Relaxed structures from a DFT study of interstitial O at the coincidence interface of RuAl(110) with Si-terminated 3C-SiC(111)

They can include metastable forms and reference structures, such as a clean host or a free molecule. Learned potentials proposed many of the starting structures, and made any amorphous part.

A slab (Al78C80ORu78Si80, net moment 10 μB), relaxed in r2SCAN with the first 66 atoms held:
317
Lattice="-8.9482 8.4365 0 -5.9655 -12.6547 0 0 0 33.66" pbc="T T F"
Si -3.815 -3.89 14.043
Si -0.074 -0.059 14.044
Si -10.504 2.497 14.022
Si -5.266 -9.76 14.102
Si -7.515 -7.658 14.121
Si -4.512 -6.818 14.068
Si -9.772 -5.571 14.098
Si -6.78 -4.674 14.054
Si -11.979 -3.455 14.092
Si -9.026 -2.583 14.074
Si -6.049 -1.75 14.074
Si -3.044 -0.958 14.117
Si -11.249 -0.465 14.066
Si -8.294 0.38 14.081
Si -5.274 1.254 14.079
Si -2.323 2.077 14.072
Si -7.533 3.328 14.097
Si -4.564 4.195 14.066
Si -9.776 5.386 14.07
Si -6.815 6.277 14.053
C -4.012 -8.504 14.644
C -8.513 -4.281 14.636
C -10.742 -2.168 14.622
C -6.299 4.602 14.642
C -7.003 -9.369 14.675
C -9.242 -7.257 14.709
C -3.278 -5.556 14.661
C -11.516 -5.171 14.701
C -5.529 -3.414 14.696
C -2.553 -2.675 14.686
C -7.768 -1.312 14.749
C -4.812 -0.457 14.726
C -10.011 0.809 14.672
C -7.011 1.589 14.706
C -4.04 2.533 14.726
C -9.258 3.713 14.658
C -8.579 6.693 14.696
C -6.235 -6.356 14.803
C -13.73 -3.068 14.751
C -1.851 0.372 14.762
Ru -6.372 -0.106 16.366
Ru -6.388 -4.475 16.504
Ru -9.369 -4.341 16.546
Ru -3.488 -0.151 16.487
Ru -0.463 -0.214 16.475
Ru -9.481 -8.559 16.567
Ru -6.478 -8.618 16.611
Ru -12.351 -4.352 16.628
Ru -3.326 -4.41 16.563
Ru -9.439 -0.077 16.608
Al -11.008 1.851 16.601
Al -7.975 -6.51 16.725
Al -10.937 -6.439 16.668
Al -4.968 -2.362 16.663
Al -13.923 -2.303 16.742
Al -2.024 -2.256 16.685
Al -10.909 -2.214 16.676
Al -7.884 -2.237 16.699
Ru -12.575 -0.149 16.739
Al -7.847 1.945 16.654
Al -4.851 2.02 16.721
Ru -6.439 4.141 16.685
Al -7.944 6.161 16.658
Al -7.885 -10.7 16.758
Al -4.991 -6.472 16.762
Ru -9.382 3.953 16.754
Si -5.339 -9.701 6.505
Si -7.564 -7.611 6.519
Si -4.591 -6.765 6.51
Si -9.779 -5.51 6.52
Si -6.808 -4.667 6.521
Si -3.834 -3.812 6.505
Si -9.023 -2.555 6.514
Si -6.063 -1.706 6.511
Si -3.094 -0.865 6.515
Si -11.295 -0.419 6.507
Si -0.131 -0.042 6.513
Si -8.303 0.4 6.506
Si -5.321 1.243 6.515
Si -2.344 2.081 6.515
Si -10.543 2.509 6.501
Si -7.565 3.346 6.508
Si -4.574 4.193 6.519
Si -9.81 5.456 6.513
Si -6.838 6.286 6.514
Si -12.04 -3.395 6.851
C -7.062 -9.308 7.13
C -4.079 -8.464 7.121
C -9.297 -7.198 7.138
C -6.317 -6.359 7.139
C -3.332 -5.513 7.109
C -11.534 -5.098 7.105
C -8.546 -4.247 7.134
C -5.566 -3.402 7.125
C -13.781 -2.98 7.093
C -2.586 -2.558 7.128
C -10.78 -2.133 7.096
C -7.798 -1.291 7.132
C -4.82 -0.448 7.136
C -1.842 0.392 7.14
C -10.038 0.814 7.123
C -7.056 1.657 7.126
C -4.071 2.502 7.135
C -9.296 3.766 7.12
C -6.311 4.609 7.123
C -8.556 6.716 7.133
Si -7.055 -9.307 9.033
Si -4.072 -8.467 9.028
Si -9.287 -7.205 9.039
Si -6.307 -6.364 9.038
Si -3.326 -5.52 9.012
Si -8.535 -4.254 9.041
Si -5.557 -3.409 9.026
Si -2.583 -2.567 9.027
Si -7.788 -1.297 9.032
Si -4.815 -0.454 9.035
Si -1.84 0.384 9.039
Si -10.035 0.813 9.023
Si -7.051 1.653 9.026
Si -4.067 2.498 9.037
Si -9.293 3.757 9.021
Si -6.312 4.599 9.026
Si -8.555 6.704 9.037
Si -11.528 -5.102 9.067
Si -13.776 -2.983 9.06
Si -10.773 -2.138 9.063
C -6.555 -11.005 9.649
C -11.028 -6.79 9.648
C -5.056 -5.104 9.639
C -13.27 -4.681 9.648
C -2.078 -4.262 9.636
C -12.514 -1.73 9.646
C -9.524 -0.883 9.638
C -11.771 1.224 9.634
C -8.784 2.065 9.641
C -5.801 2.912 9.646
C -8.043 5.013 9.647
C -8.781 -8.895 9.661
C -5.802 -8.06 9.658
C -8.041 -5.947 9.662
C -10.274 -3.838 9.66
C -7.288 -2.992 9.652
C -4.313 -2.146 9.654
C -1.337 -1.307 9.659
C -6.545 -0.036 9.657
C -3.565 0.803 9.664
Si -5.049 -5.112 11.533
Si -2.075 -4.269 11.533
Si -9.524 -0.886 11.546
Si -11.764 1.212 11.535
Si -8.777 2.057 11.541
Si -5.797 2.916 11.546
Si -8.044 5.001 11.55
Si -6.545 -11.003 11.556
Si -8.778 -8.89 11.566
Si -5.79 -8.066 11.565
Si -11.029 -6.794 11.555
Si -8.032 -5.955 11.564
Si -13.264 -4.684 11.553
Si -10.27 -3.843 11.575
Si -7.284 -2.996 11.551
Si -4.31 -2.156 11.552
Si -12.502 -1.734 11.561
Si -1.335 -1.32 11.559
Si -6.543 -0.034 11.559
Si -3.561 0.801 11.565
C -3.81 -3.849 12.146
C -11.251 -0.473 12.144
C -10.515 2.471 12.134
C -5.283 -9.77 12.176
C -7.514 -7.635 12.196
C -4.548 -6.798 12.164
C -9.774 -5.544 12.182
C -6.776 -4.695 12.159
C -12.014 -3.436 12.172
C -9.008 -2.576 12.166
C -6.039 -1.73 12.176
C -3.068 -0.897 12.201
C -0.092 -0.046 12.161
C -8.276 0.367 12.167
C -5.287 1.23 12.178
C -2.311 2.06 12.175
C -7.527 3.307 12.17
C -4.55 4.177 12.154
C -9.775 5.423 12.16
C -6.809 6.278 12.155
Ru -6.448 -10.722 18.744
Al -7.959 -8.583 18.706
Ru -12.399 -6.478 18.741
Ru -3.458 -6.505 18.741
Ru -9.441 -6.443 18.729
Al -13.895 -4.377 18.742
Al -7.914 -4.359 18.678
Al -4.934 -4.379 18.678
Ru -9.409 -2.261 18.696
Ru -6.422 -2.258 18.67
Ru -12.411 -2.236 18.728
Ru -3.474 -2.239 18.698
Al -10.873 -0.156 18.744
Al -4.963 -0.154 18.695
Al -1.943 -0.173 18.728
Al -7.914 -0.147 18.702
Ru -3.438 1.928 18.742
Ru -9.437 2 18.667
Ru -6.419 1.954 18.694
Al -4.902 4.069 18.75
Ru -9.422 6.147 18.677
Al -5.021 -8.594 18.825
Ru -6.464 -6.477 18.766
Al -10.941 -4.346 18.76
Al -10.986 4.078 18.792
Al -7.886 4.072 18.833
Ru -9.413 -8.589 20.844
Ru -9.417 -4.36 20.833
Ru -6.436 -4.365 20.809
Ru -3.482 -4.371 20.843
Al -10.908 -2.255 20.831
Al -7.923 -2.256 20.813
Al -4.957 -2.256 20.822
Al -1.966 -2.267 20.82
Ru -3.46 -0.161 20.832
Ru -0.471 -0.166 20.835
Ru -9.411 -0.141 20.823
Ru -6.44 -0.149 20.811
Al -10.905 1.96 20.834
Al -7.936 1.964 20.814
Al -4.946 1.952 20.843
Al -7.931 6.164 20.835
Al -7.93 -10.716 20.859
Ru -6.474 -8.594 20.869
Al -10.914 -6.475 20.851
Al -7.949 -6.469 20.854
Al -4.953 -6.487 20.855
Ru -12.412 -4.373 20.853
Al -13.902 -2.26 20.851
Ru -12.402 -0.148 20.856
Ru -9.431 4.065 20.853
Ru -6.417 4.061 20.863
Al -10.909 -4.366 22.942
Al -7.92 -4.369 22.934
Al -4.962 -4.372 22.941
Ru -9.417 -2.261 22.945
Ru -6.442 -2.26 22.941
Ru -3.46 -2.267 22.94
Al -10.902 -0.153 22.942
Al -4.955 -0.153 22.933
Al -1.971 -0.157 22.939
Al -7.927 -0.148 22.929
Ru -6.445 -10.7 22.971
Al -7.942 -8.588 22.971
Al -4.955 -8.591 22.954
Ru -12.41 -6.477 22.964
Ru -9.424 -6.475 22.964
Ru -6.441 -6.482 22.964
Ru -3.456 -6.481 22.959
Al -13.907 -4.372 22.951
Ru -12.406 -2.261 22.957
Ru -9.418 1.961 22.952
Ru -6.445 1.962 22.952
Ru -3.461 1.957 22.959
Al -10.91 4.063 22.954
Al -7.931 4.069 22.961
Al -4.951 4.071 22.97
Ru -9.425 6.171 22.953
Ru -12.406 -4.359 25.035
Ru -9.414 -4.371 25.03
Ru -6.428 -4.375 25.042
Ru -3.453 -4.371 25.031
Al -4.948 -2.262 25.039
Al -1.974 -2.257 25.035
Ru -12.402 -0.155 25.037
Ru -3.466 -0.151 25.03
Ru -9.41 -0.149 25.047
Ru -6.444 -0.146 25.044
Ru -0.489 -0.14 25.041
Al -10.904 1.958 25.047
Al -7.931 1.958 25.047
Al -4.959 1.967 25.045
Al -7.952 -10.687 25.079
Ru -9.434 -8.579 25.051
Ru -6.446 -8.588 25.056
Al -10.919 -6.473 25.06
Al -7.927 -6.479 25.071
Al -4.94 -6.486 25.075
Al -13.901 -2.254 25.07
Al -10.904 -2.259 25.058
Al -7.921 -2.275 25.051
Ru -9.414 4.064 25.088
Ru -6.459 4.068 25.092
Al -7.942 6.194 25.065
Al -7.961 -8.59 27.149
Al -4.933 -8.583 27.135
Ru -3.383 -6.51 27.144
Al -7.915 -4.39 27.13
Al -4.907 -4.418 27.136
Al -13.919 -4.327 27.133
Al -10.896 -4.338 27.122
Ru -6.404 -2.316 27.143
Ru -3.454 -2.25 27.136
Al -7.909 -0.266 27.096
Al -10.89 -0.206 27.128
Al -4.964 -0.184 27.126
Al -2.019 -0.08 27.133
Al -10.927 4.088 27.109
Al -4.956 4.124 27.122
Ru -9.488 6.266 27.146
Ru -6.458 -10.669 27.159
Ru -9.427 -6.457 27.155
Ru -6.429 -6.49 27.16
Ru -12.388 -6.388 27.156
Ru -12.406 -2.26 27.151
Ru -9.404 -2.297 27.152
Ru -9.402 1.898 27.195
Ru -6.462 1.91 27.197
Ru -3.548 1.969 27.152
Al -7.948 4.284 27.189
O -7.936 2.822 28.223

A slab (Al78C80ORu78Si80, net moment 12.9 μB), relaxed in r2SCAN with the first 66 atoms held:
317
Lattice="-8.9482 8.4365 0 -5.9655 -12.6547 0 0 0 33.66" pbc="T T F"
Si -3.815 -3.89 14.043
Si -0.074 -0.059 14.044
Si -10.504 2.497 14.022
Si -5.266 -9.76 14.102
Si -7.515 -7.658 14.121
Si -4.512 -6.818 14.068
Si -9.772 -5.571 14.098
Si -6.78 -4.674 14.054
Si -11.979 -3.455 14.092
Si -9.026 -2.583 14.074
Si -6.049 -1.75 14.074
Si -3.044 -0.958 14.117
Si -11.249 -0.465 14.066
Si -8.294 0.38 14.081
Si -5.274 1.254 14.079
Si -2.323 2.077 14.072
Si -7.533 3.328 14.097
Si -4.564 4.195 14.066
Si -9.776 5.386 14.07
Si -6.815 6.277 14.053
C -4.012 -8.504 14.644
C -8.513 -4.281 14.636
C -10.742 -2.168 14.622
C -6.299 4.602 14.642
C -7.003 -9.369 14.675
C -9.242 -7.257 14.709
C -3.278 -5.556 14.661
C -11.516 -5.171 14.701
C -5.529 -3.414 14.696
C -2.553 -2.675 14.686
C -7.768 -1.312 14.749
C -4.812 -0.457 14.726
C -10.011 0.809 14.672
C -7.011 1.589 14.706
C -4.04 2.533 14.726
C -9.258 3.713 14.658
C -8.579 6.693 14.696
C -6.235 -6.356 14.803
C -13.73 -3.068 14.751
C -1.851 0.372 14.762
Ru -6.372 -0.106 16.366
Ru -6.388 -4.475 16.504
Ru -9.369 -4.341 16.546
Ru -3.488 -0.151 16.487
Ru -0.463 -0.214 16.475
Ru -9.481 -8.559 16.567
Ru -6.478 -8.618 16.611
Ru -12.351 -4.352 16.628
Ru -3.326 -4.41 16.563
Ru -9.439 -0.077 16.608
Al -11.008 1.851 16.601
Al -7.975 -6.51 16.725
Al -10.937 -6.439 16.668
Al -4.968 -2.362 16.663
Al -13.923 -2.303 16.742
Al -2.024 -2.256 16.685
Al -10.909 -2.214 16.676
Al -7.884 -2.237 16.699
Ru -12.575 -0.149 16.739
Al -7.847 1.945 16.654
Al -4.851 2.02 16.721
Ru -6.439 4.141 16.685
Al -7.944 6.161 16.658
Al -7.885 -10.7 16.758
Al -4.991 -6.472 16.762
Ru -9.382 3.953 16.754
Si -5.329 -9.727 6.524
Si -7.567 -7.613 6.531
Si -4.59 -6.774 6.523
Si -9.805 -5.502 6.536
Si -6.819 -4.666 6.534
Si -3.835 -3.813 6.517
Si -12.039 -3.397 6.528
Si -9.053 -2.554 6.531
Si -6.068 -1.707 6.526
Si -3.09 -0.864 6.527
Si -11.292 -0.449 6.527
Si -0.108 -0.024 6.531
Si -8.305 0.398 6.523
Si -5.321 1.245 6.53
Si -2.341 2.084 6.531
Si -10.544 2.508 6.516
Si -7.562 3.352 6.523
Si -4.575 4.197 6.533
Si -9.802 5.463 6.524
Si -6.82 6.309 6.532
C -7.06 -9.307 7.134
C -4.078 -8.467 7.127
C -9.297 -7.195 7.142
C -6.317 -6.358 7.141
C -3.332 -5.514 7.114
C -11.537 -5.088 7.141
C -8.551 -4.247 7.141
C -5.567 -3.403 7.13
C -13.773 -2.982 7.132
C -2.586 -2.558 7.132
C -10.787 -2.14 7.135
C -7.801 -1.294 7.134
C -4.82 -0.449 7.138
C -1.839 0.392 7.141
C -10.04 0.814 7.124
C -7.056 1.658 7.13
C -4.072 2.503 7.142
C -9.296 3.767 7.124
C -6.312 4.612 7.129
C -8.553 6.718 7.139
Si -7.053 -9.312 9.038
Si -4.071 -8.475 9.031
Si -9.292 -7.203 9.043
Si -6.309 -6.366 9.041
Si -3.326 -5.522 9.018
Si -11.531 -5.093 9.042
Si -8.544 -4.253 9.044
Si -5.56 -3.409 9.031
Si -13.767 -2.985 9.035
Si -2.582 -2.566 9.032
Si -10.78 -2.145 9.039
Si -7.794 -1.298 9.036
Si -4.815 -0.453 9.04
Si -1.835 0.388 9.042
Si -10.035 0.807 9.027
Si -7.05 1.655 9.033
Si -4.066 2.499 9.045
Si -9.291 3.758 9.026
Si -6.308 4.606 9.032
Si -8.549 6.711 9.04
C -5.057 -5.105 9.643
C -2.078 -4.262 9.64
C -9.527 -0.885 9.647
C -11.771 1.223 9.639
C -8.784 2.065 9.646
C -6.552 -11.006 9.657
C -8.781 -8.894 9.667
C -5.802 -8.06 9.663
C -11.029 -6.785 9.657
C -8.042 -5.947 9.667
C -13.269 -4.679 9.655
C -10.277 -3.837 9.668
C -7.289 -2.992 9.657
C -4.313 -2.146 9.658
C -12.514 -1.732 9.653
C -1.337 -1.307 9.663
C -6.545 -0.037 9.661
C -3.565 0.802 9.668
C -5.802 2.913 9.652
C -8.043 5.014 9.653
Si -5.049 -5.113 11.535
Si -13.263 -4.682 11.547
Si -2.075 -4.268 11.534
Si -9.525 -0.886 11.543
Si -11.764 1.21 11.535
Si -8.776 2.057 11.543
Si -5.797 2.917 11.549
Si -6.544 -11.003 11.553
Si -8.778 -8.89 11.568
Si -5.791 -8.068 11.566
Si -11.029 -6.792 11.553
Si -8.034 -5.955 11.564
Si -10.273 -3.842 11.57
Si -7.286 -2.995 11.551
Si -4.311 -2.156 11.554
Si -12.502 -1.737 11.555
Si -1.334 -1.319 11.559
Si -6.544 -0.033 11.56
Si -3.561 0.801 11.566
Si -8.043 5.003 11.55
C -3.81 -3.85 12.15
C -10.515 2.472 12.138
C -5.283 -9.77 12.182
C -7.514 -7.634 12.202
C -4.548 -6.798 12.168
C -9.774 -5.542 12.188
C -6.776 -4.695 12.164
C -12.015 -3.436 12.18
C -9.008 -2.576 12.172
C -6.039 -1.73 12.18
C -3.068 -0.898 12.206
C -11.252 -0.473 12.15
C -0.093 -0.045 12.167
C -8.276 0.367 12.173
C -5.287 1.23 12.183
C -2.312 2.06 12.181
C -7.527 3.308 12.175
C -4.55 4.178 12.161
C -9.775 5.423 12.164
C -6.809 6.279 12.161
Ru -6.447 -10.721 18.743
Al -7.958 -8.584 18.706
Ru -12.398 -6.478 18.739
Ru -3.459 -6.507 18.74
Ru -9.44 -6.445 18.728
Al -13.895 -4.377 18.741
Al -7.913 -4.361 18.678
Al -4.936 -4.379 18.678
Ru -9.409 -2.263 18.695
Ru -6.423 -2.258 18.67
Ru -12.41 -2.235 18.725
Ru -3.475 -2.238 18.697
Al -10.871 -0.157 18.746
Al -4.963 -0.154 18.695
Al -1.943 -0.173 18.729
Al -7.916 -0.147 18.704
Ru -3.438 1.927 18.742
Ru -9.437 2 18.667
Ru -6.419 1.953 18.695
Ru -9.423 6.147 18.676
Al -5.021 -8.595 18.828
Ru -6.463 -6.479 18.766
Al -10.94 -4.347 18.76
Al -10.99 4.078 18.791
Al -7.884 4.072 18.832
Al -4.899 4.068 18.75
Ru -9.408 -8.59 20.846
Al -10.91 -6.475 20.848
Ru -9.415 -4.358 20.834
Ru -6.44 -4.361 20.812
Ru -3.486 -4.371 20.841
Al -13.901 -2.26 20.847
Al -10.908 -2.254 20.828
Al -7.925 -2.252 20.813
Al -4.956 -2.255 20.824
Al -1.97 -2.267 20.819
Ru -3.459 -0.161 20.834
Ru -0.47 -0.167 20.833
Ru -9.415 -0.14 20.828
Ru -6.44 -0.147 20.811
Al -10.909 1.961 20.833
Al -7.935 1.963 20.815
Al -4.943 1.952 20.843
Ru -9.432 4.063 20.846
Al -7.93 6.164 20.831
Al -7.929 -10.717 20.859
Ru -6.475 -8.595 20.875
Al -7.949 -6.469 20.852
Al -4.955 -6.487 20.855
Ru -12.412 -4.373 20.851
Ru -12.402 -0.148 20.86
Ru -6.413 4.059 20.862
Al -10.908 -4.367 22.943
Al -7.926 -4.365 22.939
Al -4.964 -4.369 22.946
Ru -9.421 -2.255 22.943
Ru -6.444 -2.253 22.941
Ru -3.461 -2.264 22.945
Al -4.952 -0.152 22.937
Al -1.966 -0.159 22.941
Al -7.931 -0.146 22.936
Ru -9.422 1.958 22.95
Al -10.922 4.063 22.943
Al -7.927 4.064 22.944
Ru -9.426 6.166 22.945
Ru -6.438 -10.699 22.965
Al -7.939 -8.591 22.986
Al -4.955 -8.588 22.964
Ru -12.405 -6.48 22.956
Ru -9.422 -6.475 22.964
Ru -6.447 -6.483 22.962
Ru -3.46 -6.478 22.958
Al -13.903 -4.376 22.95
Ru -12.406 -2.261 22.954
Al -10.916 -0.149 22.954
Ru -6.44 1.957 22.951
Ru -3.456 1.952 22.961
Al -4.93 4.067 22.97
Ru -12.402 -4.371 25.041
Ru -9.423 -4.366 25.041
Ru -6.443 -4.364 25.045
Ru -3.457 -4.367 25.041
Al -7.931 -2.258 25.047
Al -4.954 -2.261 25.048
Ru -9.426 -0.151 25.043
Ru -6.445 -0.153 25.037
Ru -3.462 -0.157 25.042
Ru -0.479 -0.158 25.044
Al -10.913 1.957 25.049
Ru -9.42 4.066 25.039
Ru -6.439 4.066 25.05
Al -7.931 -10.706 25.061
Ru -9.415 -8.591 25.081
Ru -6.439 -8.59 25.082
Al -10.915 -6.483 25.062
Al -7.931 -6.472 25.064
Al -4.954 -6.469 25.056
Al -13.898 -2.27 25.059
Al -10.911 -2.257 25.052
Al -1.967 -2.263 25.05
Ru -12.417 -0.149 25.068
Al -7.931 1.957 25.055
Al -4.952 1.957 25.053
Al -7.934 6.174 25.052
Ru -6.442 -10.673 27.132
Ru -6.436 -6.501 27.132
Ru -3.434 -6.479 27.14
Al -10.914 -4.372 27.13
Al -7.913 -4.394 27.114
Al -4.963 -4.386 27.109
Al -13.918 -4.348 27.109
Ru -12.389 -2.265 27.144
Ru -9.404 -2.274 27.148
Ru -3.462 -2.26 27.145
Al -10.897 -0.165 27.146
Al -4.959 -0.158 27.124
Al -7.937 -0.147 27.128
Al -1.955 -0.137 27.112
Ru -9.427 1.962 27.148
Ru -3.48 1.955 27.148
Al -10.91 4.075 27.121
Al -7.93 4.061 27.13
Ru -12.428 -6.468 27.152
Ru -9.44 -6.476 27.152
Ru -6.444 -2.257 27.151
Ru -6.441 1.951 27.151
Al -4.969 4.076 27.155
Ru -9.423 6.172 27.151
Al -8.01 -8.587 27.26
Al -4.87 -8.588 27.255
O -6.439 -8.593 28.189
